Relaxed structures from a DFT study of these cases:
- HfCl4 adsorbed on a full inhibitor layer of methanethiol (bound by MeSH → CH3S* + ½ H2; 8.1 per nm²) on bare W(110)
- the reaction HfCl4 → HfCl3* + Cl* at a full inhibitor layer of methanethiol (bound by MeSH → CH3S* + ½ H2; 8.1 per nm²) on bare W(110)
- the reaction [CH3S]* + HfCl4 → Cl* + [CH3S]HfCl3 at a full inhibitor layer of methanethiol (bound by MeSH → CH3S* + ½ H2; 8.1 per nm²) on bare W(110)
- HfCl4 adsorbed on a full inhibitor layer of methanethiol (bound by MeSH → CH3S* + ½ H2; 8.1 per nm²), less one molecule per cell, on bare W(110)
- the reaction HfCl4 → HfCl3* + Cl* at a full inhibitor layer of methanethiol (bound by MeSH → CH3S* + ½ H2; 8.1 per nm²), less one molecule per cell, on bare W(110)
- the reaction [CH3S]* + HfCl4 → Cl* + [CH3S]HfCl3 at a full inhibitor layer of methanethiol (bound by MeSH → CH3S* + ½ H2; 8.1 per nm²), less one molecule per cell, on bare W(110)

They can include metastable forms and reference structures, such as a clean host or a free molecule. Learned potentials proposed many of the starting structures, and made any amorphous part.

A slab (C11H33S11W84), relaxed in r2SCAN+rVV10 with the first 42 atoms held:
139
Lattice="12.9382 0 0 -5.9863 11.47 0 0 0 25" pbc="T T F"
W 3.862 0.273 6
W 11.586 0.819 6
W 6.373 1.365 6
W 1.159 1.912 6
W 8.883 2.458 6
W 3.669 3.004 6
W -1.545 3.55 6
W 6.179 4.096 6
W 0.965 4.643 6
W 8.69 5.189 6
W 3.476 5.735 6
W -1.738 6.281 6
W 5.986 6.827 6
W 0.772 7.374 6
W 8.497 7.92 6
W 3.283 8.466 6
W -1.931 9.012 6
W 5.793 9.558 6
W 0.579 10.104 6
W -4.635 10.651 6
W 3.09 11.197 6
W 0 0 8.235
W 7.724 0.546 8.235
W 2.51 1.092 8.235
W 10.235 1.639 8.235
W 5.021 2.185 8.235
W -0.193 2.731 8.235
W 7.531 3.277 8.235
W 2.317 3.823 8.235
W 10.042 4.37 8.235
W 4.828 4.916 8.235
W -0.386 5.462 8.235
W 7.338 6.008 8.235
W 2.124 6.554 8.235
W -3.09 7.101 8.235
W 4.635 7.647 8.235
W -0.579 8.193 8.235
W 7.145 8.739 8.235
W 1.931 9.285 8.235
W -3.283 9.832 8.235
W 4.441 10.378 8.235
W -0.772 10.924 8.235
W 11.599 0.808 10.447
W 8.897 2.46 10.408
W 3.438 5.749 10.414
W 5.793 9.567 10.444
W -4.607 10.629 10.436
W 3.88 0.286 10.492
W 6.383 1.391 10.51
W 1.169 1.912 10.47
W 3.673 3.019 10.472
W -1.523 3.547 10.469
W 6.178 4.094 10.483
W 0.948 4.643 10.474
W 8.682 5.18 10.493
W -1.75 6.294 10.46
W 5.975 6.812 10.505
W 0.748 7.404 10.467
W 8.471 7.907 10.451
W 3.284 8.491 10.484
W -1.938 8.995 10.462
W 0.568 10.098 10.498
W 3.089 11.18 10.487
W 10.205 1.623 12.549
W 2.134 6.572 12.575
W -3.087 7.085 12.636
W 4.653 7.742 12.612
W -3.291 9.811 12.649
W -0.793 10.891 12.623
W -5.954 11.406 12.555
W 7.718 0.569 12.662
W 2.561 1.083 12.673
W 5.09 2.254 12.744
W -0.214 2.656 12.743
W 7.79 3.246 12.714
W 2.264 3.716 12.664
W 10.116 4.387 12.67
W 4.582 5.011 12.69
W -0.326 5.406 12.653
W 7.29 6.013 12.719
W 7.157 8.727 12.673
W -0.596 8.137 12.774
W 1.946 9.304 12.823
W 4.468 10.424 12.778
S 6.146 4.109 14.179
S 11.679 0.913 14.307
S 6.013 0.807 14.449
S 3.64 6.37 14.419
S 0.627 4.144 14.481
S -1.818 6.887 14.666
S 7.586 7.566 14.731
S 0.411 9.122 14.735
S -3.103 11.148 14.696
S 9.306 3.364 14.765
S 3.493 9.597 14.832
H -5.369 10.588 15.405
H 8.894 0.414 15.522
H 1.06 6.917 15.544
H 5.344 7.886 15.721
H 8.459 5.465 15.751
C -4.443 10.856 15.912
C 6.062 3.812 15.972
C 0.911 7.893 16.002
H -1.905 8.979 15.98
C 2.875 10.894 15.98
C 9.069 4.632 16.097
C 6.349 7.71 16.094
H -3.377 7.973 16.135
C -2.289 7.969 16.112
C 5.612 0.553 16.241
C 11.637 0.935 16.155
H 6.771 3.016 16.182
H 5.044 3.503 16.195
H -0.994 3.721 16.228
C 0.052 4.024 16.237
C 3.541 6.022 16.23
H 1.846 10.637 16.224
H 10.059 5.008 16.349
H 4.691 1.098 16.435
H 10.766 1.518 16.45
H 2.742 5.291 16.358
H 1.84 8.26 16.435
H -0.513 10.958 16.41
H 1.427 0.293 16.504
H -0.381 1.391 16.502
H 6.34 4.716 16.507
H 5.582 11.372 16.49
H 4.488 5.625 16.571
H -4.123 10.038 16.559
H 0.16 5.014 16.683
H 6.396 6.824 16.729
H 3.316 6.95 16.749
H 6.672 8.573 16.681
H 6.441 0.939 16.833
H 0.675 3.298 16.758
H 0.141 7.857 16.769
H 3.484 10.857 16.884
H 8.628 4.142 16.966
H -1.893 7.504 17.015

A slab (C11H33S11W84), relaxed in r2SCAN+rVV10 with the first 42 atoms held:
139
Lattice="12.9382 0 0 -5.9863 11.47 0 0 0 25" pbc="T T F"
W 3.862 0.273 6
W 11.586 0.819 6
W 6.373 1.365 6
W 1.159 1.912 6
W 8.883 2.458 6
W 3.669 3.004 6
W -1.545 3.55 6
W 6.179 4.096 6
W 0.965 4.643 6
W 8.69 5.189 6
W 3.476 5.735 6
W -1.738 6.281 6
W 5.986 6.827 6
W 0.772 7.374 6
W 8.497 7.92 6
W 3.283 8.466 6
W -1.931 9.012 6
W 5.793 9.558 6
W 0.579 10.104 6
W -4.635 10.651 6
W 3.09 11.197 6
W 0 0 8.235
W 7.724 0.546 8.235
W 2.51 1.092 8.235
W 10.235 1.639 8.235
W 5.021 2.185 8.235
W -0.193 2.731 8.235
W 7.531 3.277 8.235
W 2.317 3.823 8.235
W 10.042 4.37 8.235
W 4.828 4.916 8.235
W -0.386 5.462 8.235
W 7.338 6.008 8.235
W 2.124 6.554 8.235
W -3.09 7.101 8.235
W 4.635 7.647 8.235
W -0.579 8.193 8.235
W 7.145 8.739 8.235
W 1.931 9.285 8.235
W -3.283 9.832 8.235
W 4.441 10.378 8.235
W -0.772 10.924 8.235
W 8.91 2.462 10.434
W 6.174 4.101 10.446
W 3.451 5.737 10.445
W 8.457 7.92 10.427
W -1.927 9 10.443
W -4.605 10.634 10.422
W 3.878 0.288 10.49
W 11.595 0.813 10.474
W 6.378 1.367 10.479
W 1.165 1.916 10.485
W 3.679 3.01 10.46
W -1.554 3.527 10.515
W 0.967 4.618 10.45
W 8.688 5.2 10.473
W -1.741 6.27 10.456
W 5.966 6.824 10.506
W 0.758 7.4 10.467
W 3.281 8.495 10.495
W 5.78 9.574 10.453
W 0.572 10.094 10.504
W 3.097 11.195 10.531
W 7.557 3.335 12.503
W -3.11 7.13 12.547
W -5.924 11.398 12.542
W -0.341 5.413 12.576
W 2.118 6.527 12.585
W 4.654 7.734 12.619
W -3.277 9.79 12.622
W -0.785 10.899 12.63
W 7.677 0.607 12.675
W 2.57 1.068 12.667
W 5.027 2.222 12.743
W 2.27 3.744 12.708
W 4.71 4.913 12.72
W -0.594 8.125 12.745
W 7.176 8.732 12.667
W 10.11 1.763 12.794
W -0.164 2.678 12.757
W 10.061 4.427 12.785
W 7.297 6.044 12.757
W 1.916 9.299 12.84
W 4.441 10.455 12.789
S 11.661 0.67 14.317
S 6.376 4.279 14.325
S -1.76 6.361 14.326
S 3.671 6.32 14.375
S 6.016 0.86 14.471
S 7.695 7.599 14.747
S -2.971 11.065 14.659
S 9.464 3.12 14.792
S 1.006 3.721 14.778
S 0.319 9.039 14.772
S 3.439 9.558 14.823
H -5.153 10.403 15.52
H 8.791 0.324 15.628
H 1.557 1.518 15.63
H 0.851 6.779 15.573
H 5.45 8.045 15.661
H -1.24 3.333 15.83
C 1.62 2.522 16.036
C 0.891 7.785 15.991
C -4.162 10.515 15.954
C 2.779 10.781 16.032
C 11.683 0.389 16.131
C 6.408 3.913 16.125
C -2.071 6.77 16.111
C 6.41 7.741 16.07
H 2.666 2.756 16.241
H 7.2 3.176 16.25
C 10.665 3.392 16.169
C 3.592 5.96 16.177
H -1.963 7.851 16.19
H 1.917 8.045 16.242
H 1.748 10.498 16.236
C 5.624 0.583 16.26
H 2.683 5.382 16.339
H -3.1 6.478 16.313
H -3.817 9.543 16.305
H 5.746 10.78 16.267
H 5.438 3.511 16.41
H -0.484 10.984 16.428
H -0.378 0.882 16.538
H 4.695 1.113 16.458
H 4.473 5.396 16.456
H 10.773 0.789 16.556
H 10.461 4.385 16.556
H 6.319 6.803 16.617
H 6.65 4.82 16.674
H -1.355 6.243 16.736
H 3.561 6.907 16.71
H 6.448 0.989 16.846
H 6.781 8.507 16.757
H -4.155 11.234 16.775
H 1.025 2.629 16.946
H 0.267 7.871 16.881
H 3.365 10.696 16.948
H 10.461 2.672 16.959

A slab (C11Cl4H33HfS11W84), relaxed in r2SCAN+rVV10 with the first 42 atoms held:
144
Lattice="12.9382 0 0 -5.9863 11.47 0 0 0 30" pbc="T T F"
W 3.862 0.273 6
W 11.586 0.819 6
W 6.373 1.365 6
W 1.159 1.912 6
W 8.883 2.458 6
W 3.669 3.004 6
W -1.545 3.55 6
W 6.179 4.096 6
W 0.965 4.643 6
W 8.69 5.189 6
W 3.476 5.735 6
W -1.738 6.281 6
W 5.986 6.827 6
W 0.772 7.374 6
W 8.497 7.92 6
W 3.283 8.466 6
W -1.931 9.012 6
W 5.793 9.558 6
W 0.579 10.104 6
W -4.635 10.651 6
W 3.09 11.197 6
W 0 0 8.235
W 7.724 0.546 8.235
W 2.51 1.092 8.235
W 10.235 1.639 8.235
W 5.021 2.185 8.235
W -0.193 2.731 8.235
W 7.531 3.277 8.235
W 2.317 3.823 8.235
W 10.042 4.37 8.235
W 4.828 4.916 8.235
W -0.386 5.462 8.235
W 7.338 6.008 8.235
W 2.124 6.554 8.235
W -3.09 7.101 8.235
W 4.635 7.647 8.235
W -0.579 8.193 8.235
W 7.145 8.739 8.235
W 1.931 9.285 8.235
W -3.283 9.832 8.235
W 4.441 10.378 8.235
W -0.772 10.924 8.235
W 11.594 0.81 10.434
W 8.906 2.466 10.412
W 3.442 5.749 10.412
W 8.463 7.928 10.444
W -4.606 10.639 10.428
W 3.875 0.281 10.502
W 6.384 1.381 10.499
W 1.178 1.91 10.491
W 3.685 3.021 10.506
W -1.527 3.564 10.499
W 6.176 4.092 10.472
W 0.963 4.622 10.486
W 8.675 5.167 10.5
W -1.745 6.292 10.458
W 5.975 6.816 10.488
W 0.742 7.393 10.488
W 3.283 8.485 10.475
W -1.932 9.013 10.473
W 5.786 9.571 10.456
W 0.559 10.081 10.469
W 3.082 11.175 10.478
W 10.222 1.621 12.548
W -3.148 7.112 12.523
W 7.749 0.495 12.583
W 2.126 6.553 12.575
W 4.623 7.715 12.595
W 7.177 8.71 12.648
W -5.926 11.384 12.571
W 2.532 1.121 12.67
W 5.144 2.192 12.725
W -0.245 2.609 12.695
W 7.801 3.184 12.737
W 2.275 3.839 12.749
W 10.089 4.43 12.745
W 4.662 5.035 12.652
W -0.343 5.418 12.741
W 7.247 5.972 12.723
W -3.265 9.865 12.73
W -0.78 10.92 12.65
W -0.585 8.157 12.778
W 1.913 9.258 12.821
W 4.48 10.437 12.753
S 6.144 4.05 14.166
S 11.658 0.76 14.319
S -1.791 6.556 14.364
S 0.46 3.954 14.493
S 3.141 5.462 14.472
S 3.668 9.083 14.549
S 9.295 3.232 14.747
S 7.574 7.411 14.703
H 7.794 0.226 14.759
S 5.376 0.7 14.771
S 0.456 9.036 14.822
S -2.987 9.861 15.188
Cl 2.388 1.541 15.26
C 7.059 0.65 15.473
H 7.588 10.109 15.509
H 0.631 6.732 15.581
H 5.327 6.911 15.584
H 7.395 1.629 15.788
C 5.859 3.897 15.941
H 8.375 5.232 15.865
C 6.235 7.368 15.974
C 0.991 7.686 15.956
H 2.077 7.656 15.98
H 4.884 3.44 16.051
H 3.525 10.978 16.074
C 11.825 0.738 16.161
H -1.2 3.532 16.185
C -0.152 3.823 16.222
C 8.934 4.351 16.179
C -1.987 6.907 16.16
C 3.485 9.901 16.208
C -4.511 9.96 16.189
C 2.953 5.048 16.272
H -3.061 6.948 16.326
H -1.553 7.883 16.347
H 6.03 8.398 16.262
H 1.058 11.434 16.316
H -0.125 1.119 16.402
H 6.604 3.239 16.363
H 2.94 3.967 16.395
H 5.905 4.878 16.401
H 5.754 11.175 16.482
H 11.033 1.351 16.59
H 9.893 4.649 16.591
H 2.014 5.477 16.604
H 2.526 9.609 16.629
H 0.457 3.082 16.736
H -0.028 4.792 16.699
H 3.775 5.506 16.82
H -1.513 6.131 16.752
H 6.612 6.828 16.845
H -4.616 9.045 16.769
Hf 3.698 0.18 16.919
H 8.399 3.786 16.941
H 0.593 7.905 16.948
H 4.291 9.555 16.853
H -4.517 10.798 16.904
Cl 5.426 1.407 18.017
Cl -1.825 9.731 18.264
Cl 2.095 1.186 18.419

A slab (C11Cl4H33HfS11W84), relaxed in r2SCAN+rVV10 with the first 42 atoms held:
144
Lattice="12.9382 0 0 -5.9863 11.47 0 0 0 30" pbc="T T F"
W 3.862 0.273 6
W 11.586 0.819 6
W 6.373 1.365 6
W 1.159 1.912 6
W 8.883 2.458 6
W 3.669 3.004 6
W -1.545 3.55 6
W 6.179 4.096 6
W 0.965 4.643 6
W 8.69 5.189 6
W 3.476 5.735 6
W -1.738 6.281 6
W 5.986 6.827 6
W 0.772 7.374 6
W 8.497 7.92 6
W 3.283 8.466 6
W -1.931 9.012 6
W 5.793 9.558 6
W 0.579 10.104 6
W -4.635 10.651 6
W 3.09 11.197 6
W 0 0 8.235
W 7.724 0.546 8.235
W 2.51 1.092 8.235
W 10.235 1.639 8.235
W 5.021 2.185 8.235
W -0.193 2.731 8.235
W 7.531 3.277 8.235
W 2.317 3.823 8.235
W 10.042 4.37 8.235
W 4.828 4.916 8.235
W -0.386 5.462 8.235
W 7.338 6.008 8.235
W 2.124 6.554 8.235
W -3.09 7.101 8.235
W 4.635 7.647 8.235
W -0.579 8.193 8.235
W 7.145 8.739 8.235
W 1.931 9.285 8.235
W -3.283 9.832 8.235
W 4.441 10.378 8.235
W -0.772 10.924 8.235
W 11.594 0.808 10.431
W 8.904 2.47 10.405
W 3.445 5.742 10.427
W 8.456 7.934 10.432
W -4.613 10.63 10.417
W 3.872 0.276 10.489
W 6.387 1.387 10.496
W 1.188 1.923 10.515
W 3.697 3.028 10.529
W -1.525 3.563 10.503
W 6.178 4.101 10.474
W 0.978 4.622 10.481
W 8.68 5.17 10.506
W -1.742 6.296 10.452
W 5.977 6.811 10.488
W 0.741 7.391 10.488
W 3.273 8.482 10.485
W -1.93 9.015 10.468
W 5.777 9.568 10.458
W 0.564 10.079 10.47
W 3.082 11.176 10.468
W 10.205 1.618 12.535
W -3.157 7.158 12.5
W 7.753 0.493 12.578
W 2.498 1.046 12.626
W 2.131 6.547 12.589
W 4.619 7.722 12.622
W 7.176 8.712 12.643
W -0.762 10.905 12.628
W -5.928 11.37 12.578
W 5.177 2.197 12.684
W -0.275 2.585 12.692
W 7.818 3.219 12.725
W 4.645 5.073 12.684
W -0.279 5.408 12.696
W 7.253 5.981 12.733
W -3.247 9.872 12.74
W 4.466 10.435 12.733
W 10.107 4.48 12.752
W -0.584 8.143 12.775
W 1.891 9.268 12.817
W 2.25 3.776 13.01
S 6.132 4.017 14.172
S 11.624 0.758 14.307
S -1.847 6.408 14.283
H 8.038 1.188 14.532
S 0.363 3.966 14.49
S 3.135 5.465 14.507
S 3.689 9.019 14.511
S 9.328 3.262 14.727
S 7.664 7.44 14.703
S 5.636 0.643 14.755
Cl 2.806 2.083 14.86
S 0.328 8.988 14.927
C 7.387 0.624 15.246
S -3.006 10.004 15.175
H 1.721 11.071 15.39
H 7.591 10.209 15.526
H 0.704 6.71 15.574
H 5.408 7.159 15.621
C 5.862 3.679 15.938
H 8.37 5.192 15.928
H 4.869 3.247 16.019
C 6.404 7.303 16.038
C 0.965 7.665 16.022
C 11.774 0.972 16.14
C -2.005 6.687 16.072
H 2.046 7.757 16.05
H 7.518 1.179 16.177
H 6.595 2.945 16.244
C 8.895 4.281 16.212
C 3.915 9.698 16.216
C -4.484 10.402 16.164
H 3.591 10.736 16.236
H -0.205 1.445 16.319
C 0.211 3.945 16.315
H -3.066 6.801 16.274
H -1.507 7.622 16.28
C 3.213 5.297 16.351
H 4.973 9.616 16.447
H 10.942 1.595 16.465
H 5.965 4.592 16.512
H -4.446 11.45 16.456
H -0.806 3.649 16.562
H 3.206 4.241 16.612
H -1.556 5.875 16.634
H 6.451 8.22 16.623
H 5.762 11.468 16.614
H 0.932 3.226 16.703
H 9.827 4.525 16.712
H 0.426 4.939 16.695
H 4.119 5.782 16.706
H 6.683 6.475 16.692
H 2.347 5.796 16.773
Hf -1.112 10.566 16.788
H 8.3 3.675 16.891
H 3.327 9.112 16.92
H 0.554 7.777 17.026
H -4.493 9.767 17.051
Cl 3.959 1.014 17.822
Cl 0.967 10.553 17.987
Cl -2.058 9.022 18.344

A slab (C11Cl4H33HfS11W84), relaxed in r2SCAN+rVV10 with the first 42 atoms held:
144
Lattice="12.9382 0 0 -5.9863 11.47 0 0 0 30" pbc="T T F"
W 3.862 0.273 6
W 11.586 0.819 6
W 6.373 1.365 6
W 1.159 1.912 6
W 8.883 2.458 6
W 3.669 3.004 6
W -1.545 3.55 6
W 6.179 4.096 6
W 0.965 4.643 6
W 8.69 5.189 6
W 3.476 5.735 6
W -1.738 6.281 6
W 5.986 6.827 6
W 0.772 7.374 6
W 8.497 7.92 6
W 3.283 8.466 6
W -1.931 9.012 6
W 5.793 9.558 6
W 0.579 10.104 6
W -4.635 10.651 6
W 3.09 11.197 6
W 0 0 8.235
W 7.724 0.546 8.235
W 2.51 1.092 8.235
W 10.235 1.639 8.235
W 5.021 2.185 8.235
W -0.193 2.731 8.235
W 7.531 3.277 8.235
W 2.317 3.823 8.235
W 10.042 4.37 8.235
W 4.828 4.916 8.235
W -0.386 5.462 8.235
W 7.338 6.008 8.235
W 2.124 6.554 8.235
W -3.09 7.101 8.235
W 4.635 7.647 8.235
W -0.579 8.193 8.235
W 7.145 8.739 8.235
W 1.931 9.285 8.235
W -3.283 9.832 8.235
W 4.441 10.378 8.235
W -0.772 10.924 8.235
W 8.913 2.448 10.413
W 0.961 4.636 10.443
W 3.436 5.751 10.407
W 8.469 7.925 10.446
W -4.593 10.628 10.426
W 3.877 0.281 10.491
W 11.606 0.801 10.457
W 6.384 1.384 10.492
W 1.172 1.899 10.471
W 3.683 3.015 10.456
W -1.529 3.545 10.535
W 6.175 4.093 10.459
W 8.685 5.174 10.498
W -1.745 6.292 10.464
W 5.969 6.816 10.495
W 0.739 7.398 10.492
W 3.281 8.495 10.488
W -1.935 9.011 10.471
W 5.793 9.573 10.454
W 0.567 10.089 10.495
W 3.099 11.183 10.506
W -3.139 7.163 12.542
W -5.873 11.379 12.543
W 7.671 0.529 12.642
W 7.772 3.247 12.644
W 2.255 3.764 12.594
W 2.157 6.591 12.599
W 4.662 7.754 12.614
W -0.818 10.888 12.639
W 2.547 1.093 12.666
W 10.103 1.701 12.711
W 5.084 2.255 12.697
W -0.213 2.597 12.735
W 10.145 4.505 12.738
W 4.564 5.025 12.678
W -0.226 5.392 12.75
W 7.231 5.973 12.697
W 7.171 8.689 12.664
W -3.256 9.862 12.743
W -0.589 8.143 12.765
W 4.465 10.446 12.775
W 1.925 9.301 12.851
S 6.136 4.097 14.122
S 11.717 0.754 14.261
S -1.831 6.251 14.316
S 6.021 0.82 14.408
S 3.666 6.357 14.441
S 9.285 3.075 14.505
S 0.754 3.996 14.472
S 7.601 7.435 14.694
S 0.345 9.078 14.788
S 3.49 9.547 14.811
Cl 2.595 1.538 15.296
S -3.204 10.062 15.359
H 8.76 0.285 15.518
H 0.913 6.841 15.574
H 5.433 7.909 15.777
C 6.173 3.906 15.926
H -3.391 7.783 15.908
C 11.982 0.545 16.049
C 0.871 7.83 16.028
C 2.919 10.8 16.021
H 6.789 3.039 16.138
H -1.724 4.677 16.092
C -2.022 5.714 16.065
C 6.456 7.748 16.107
C 5.723 0.565 16.196
H 3.235 4.808 16.216
C 3.585 5.84 16.21
H 6.067 10.943 16.222
H -0.008 1.025 16.27
H 5.159 3.742 16.279
C 0.618 3.921 16.316
H 9.862 5.825 16.309
H -0.607 11.007 16.309
C 9.317 2.922 16.352
H 6.609 4.806 16.358
H 1.862 8.126 16.37
H -1.782 8.43 16.403
C -2.854 8.603 16.37
H 1.974 10.447 16.433
H 5.014 1.335 16.513
H 11.169 0.98 16.622
H 8.768 2.025 16.634
H -0.273 3.361 16.594
H 6.842 8.657 16.575
H 10.351 2.847 16.68
H 1.501 3.407 16.683
H 0.575 4.936 16.704
H 4.572 5.919 16.652
H -1.404 6.322 16.719
H 2.891 6.485 16.739
H 6.64 0.693 16.769
H 8.856 3.807 16.783
H 6.523 6.936 16.834
H 3.656 10.869 16.821
H 0.178 7.869 16.871
Hf 2.986 0.109 17.316
H -3.238 8.738 17.383
Cl 3.335 2.266 18.33
Cl -4.965 11.003 18.448
Cl -1.453 10.441 18.718

A slab (C10ClH30S10W84), relaxed in r2SCAN+rVV10 with the first 42 atoms held:
135
Lattice="12.9382 0 0 -5.9863 11.47 0 0 0 30" pbc="T T F"
W 3.862 0.273 6
W 11.586 0.819 6
W 6.373 1.365 6
W 1.159 1.912 6
W 8.883 2.458 6
W 3.669 3.004 6
W -1.545 3.55 6
W 6.179 4.096 6
W 0.965 4.643 6
W 8.69 5.189 6
W 3.476 5.735 6
W -1.738 6.281 6
W 5.986 6.827 6
W 0.772 7.374 6
W 8.497 7.92 6
W 3.283 8.466 6
W -1.931 9.012 6
W 5.793 9.558 6
W 0.579 10.104 6
W -4.635 10.651 6
W 3.09 11.197 6
W 0 0 8.235
W 7.724 0.546 8.235
W 2.51 1.092 8.235
W 10.235 1.639 8.235
W 5.021 2.185 8.235
W -0.193 2.731 8.235
W 7.531 3.277 8.235
W 2.317 3.823 8.235
W 10.042 4.37 8.235
W 4.828 4.916 8.235
W -0.386 5.462 8.235
W 7.338 6.008 8.235
W 2.124 6.554 8.235
W -3.09 7.101 8.235
W 4.635 7.647 8.235
W -0.579 8.193 8.235
W 7.145 8.739 8.235
W 1.931 9.285 8.235
W -3.283 9.832 8.235
W 4.441 10.378 8.235
W -0.772 10.924 8.235
W 8.914 2.449 10.417
W 3.44 5.747 10.415
W 8.457 7.925 10.415
W 5.778 9.573 10.438
W -4.599 10.622 10.409
W 3.88 0.292 10.475
W 11.602 0.803 10.466
W 6.389 1.385 10.498
W 1.172 1.908 10.473
W 3.69 3.016 10.454
W -1.528 3.549 10.544
W 6.179 4.094 10.473
W 0.968 4.635 10.452
W 8.687 5.178 10.507
W -1.741 6.291 10.481
W 5.966 6.815 10.496
W 0.744 7.395 10.498
W 3.276 8.497 10.489
W -1.932 9.001 10.458
W 0.569 10.087 10.494
W 3.091 11.185 10.52
W -3.199 7.199 12.54
W -5.898 11.368 12.517
W 2.586 1.088 12.639
W 7.765 3.25 12.644
W 2.279 3.704 12.642
W 2.172 6.589 12.601
W 4.668 7.769 12.618
W 7.15 8.696 12.645
W -3.294 9.862 12.633
W -0.807 10.882 12.604
W 7.651 0.53 12.664
W 10.092 1.713 12.71
W 5.064 2.244 12.732
W -0.209 2.576 12.749
W 4.571 5.029 12.692
W 7.25 5.998 12.715
W 10.157 4.528 12.751
W -0.148 5.344 12.76
W -0.603 8.125 12.765
W 4.449 10.448 12.783
W 1.921 9.3 12.866
S 6.16 4.12 14.142
S -1.782 6.35 14.223
S 11.739 0.769 14.269
S 3.685 6.386 14.442
S 5.922 0.793 14.459
S 9.315 3.123 14.503
S 0.788 3.931 14.499
S 7.756 7.544 14.692
S 0.323 9.044 14.799
Cl -3.518 11.17 14.824
S 3.457 9.621 14.851
H 8.798 0.42 15.489
H 0.937 6.811 15.6
H 5.569 7.912 15.76
C 6.23 3.882 15.944
C -2.042 6.428 16.03
C 0.88 7.807 16.041
C 2.853 10.928 15.999
C 12.005 0.48 16.062
H 6.866 3.017 16.112
C 6.591 7.794 16.115
C 5.396 0.541 16.217
H 0.124 0.664 16.241
H 3.259 4.881 16.248
C 3.657 5.896 16.223
H -3.055 6.073 16.201
H 5.778 10.902 16.238
H 4.457 1.078 16.337
C 9.515 3.156 16.346
C 0.646 3.693 16.327
H 5.223 3.689 16.302
H -1.961 7.475 16.316
H 1.851 10.642 16.322
H 6.655 4.776 16.398
H 1.87 8.13 16.365
H -0.731 10.943 16.378
H -1.298 5.813 16.531
H 1.29 2.852 16.587
H 10.576 3.249 16.568
H -0.388 3.472 16.586
H 4.668 5.931 16.616
H 6.924 8.711 16.603
H 11.368 1.136 16.652
H 8.978 4.019 16.734
H 9.112 2.233 16.764
H 0.981 4.602 16.827
H 3.018 6.58 16.773
H 6.68 6.967 16.824
H 6.17 0.938 16.874
H 0.194 7.834 16.888
H 3.523 10.962 16.86

A slab (C11Cl4H33HfS11W84), relaxed in r2SCAN+rVV10 with the first 42 atoms held:
144
Lattice="12.9382 0 0 -5.9863 11.47 0 0 0 30" pbc="T T F"
W 3.862 0.273 6
W 11.586 0.819 6
W 6.373 1.365 6
W 1.159 1.912 6
W 8.883 2.458 6
W 3.669 3.004 6
W -1.545 3.55 6
W 6.179 4.096 6
W 0.965 4.643 6
W 8.69 5.189 6
W 3.476 5.735 6
W -1.738 6.281 6
W 5.986 6.827 6
W 0.772 7.374 6
W 8.497 7.92 6
W 3.283 8.466 6
W -1.931 9.012 6
W 5.793 9.558 6
W 0.579 10.104 6
W -4.635 10.651 6
W 3.09 11.197 6
W 0 0 8.235
W 7.724 0.546 8.235
W 2.51 1.092 8.235
W 10.235 1.639 8.235
W 5.021 2.185 8.235
W -0.193 2.731 8.235
W 7.531 3.277 8.235
W 2.317 3.823 8.235
W 10.042 4.37 8.235
W 4.828 4.916 8.235
W -0.386 5.462 8.235
W 7.338 6.008 8.235
W 2.124 6.554 8.235
W -3.09 7.101 8.235
W 4.635 7.647 8.235
W -0.579 8.193 8.235
W 7.145 8.739 8.235
W 1.931 9.285 8.235
W -3.283 9.832 8.235
W 4.441 10.378 8.235
W -0.772 10.924 8.235
W 8.916 2.44 10.448
W 0.96 4.651 10.447
W 3.454 5.758 10.421
W 0.744 7.394 10.44
W 8.499 7.895 10.44
W 3.056 11.218 10.416
W 3.856 0.289 10.484
W 11.588 0.801 10.53
W 6.366 1.407 10.492
W 1.162 1.892 10.487
W 3.68 3.02 10.458
W -1.521 3.528 10.477
W 6.191 4.097 10.489
W 8.695 5.173 10.492
W -1.74 6.297 10.451
W 5.987 6.827 10.532
W 3.281 8.463 10.452
W -1.943 8.996 10.455
W 5.79 9.556 10.479
W 0.561 10.113 10.466
W -4.635 10.624 10.485
W 2.316 3.741 12.627
W 10.154 4.403 12.649
W -0.325 5.449 12.622
W 2.145 6.562 12.575
W -3.042 7.085 12.65
W 1.841 9.234 12.62
W 4.201 10.378 12.607
W -0.812 10.87 12.569
W 7.698 0.535 12.735
W 2.547 1.08 12.676
W 5.082 2.28 12.725
W -0.12 2.763 12.712
W 7.829 3.205 12.712
W 4.606 5.046 12.699
W 7.32 5.958 12.726
W 4.649 7.791 12.703
W 7.304 8.631 12.734
W -3.282 9.819 12.68
W 6.907 11.363 12.716
W 10.298 1.602 12.775
W -0.596 8.157 12.784
S 6.165 4.073 14.159
S 5.73 9.597 14.253
S 5.899 0.758 14.381
S 12.063 1.338 14.426
S 0.771 4.307 14.433
S 3.631 6.352 14.477
Cl 9.202 0.153 14.683
S 9.367 3.39 14.713
S -1.727 6.964 14.71
S 7.857 7.329 14.721
S 0.701 9.134 14.737
S -3.099 11.193 14.723
H 1.092 6.871 15.525
H -5.333 10.654 15.639
H 5.643 7.283 15.839
H 8.621 5.414 15.882
H -1.806 9.13 15.885
C 6.158 3.767 15.955
C 1.183 7.865 15.955
C -4.362 10.939 16.036
H 6.922 3.015 16.136
H 3.266 4.607 16.071
C -2.114 8.112 16.118
C 5.802 0.501 16.196
C 11.756 1.254 16.228
H 5.172 3.398 16.219
C 0.332 4.091 16.219
C 9.232 4.556 16.151
C 3.558 5.649 16.195
C 6.677 7.39 16.153
H 2.216 8.071 16.229
H -0.728 3.863 16.29
H -3.191 8.066 16.271
H 11.467 0.224 16.428
H 10.931 1.931 16.442
H 10.24 4.905 16.367
H -0.282 10.903 16.366
H 6.395 4.686 16.481
H 1.556 0.398 16.603
H 6.718 0.883 16.644
H 4.926 1.039 16.55
H 0.947 3.293 16.632
H 6.812 8.361 16.629
H 0.548 5.037 16.716
H 4.528 5.734 16.674
H 3.786 9.715 16.736
H -3.978 10.152 16.687
H -0.285 1.517 16.778
H 2.809 6.192 16.766
H 0.543 7.973 16.829
H 6.974 6.609 16.856
H 8.823 4.009 17
H -1.597 7.735 17.001
C 4.04 9.552 17.79
H 5.095 9.821 17.924
H 3.952 8.478 17.999
Cl 8.874 1.44 18.459
Cl 0.687 9.788 19.093
Hf 2.815 10.694 19.145
Cl 3.82 10.402 21.203
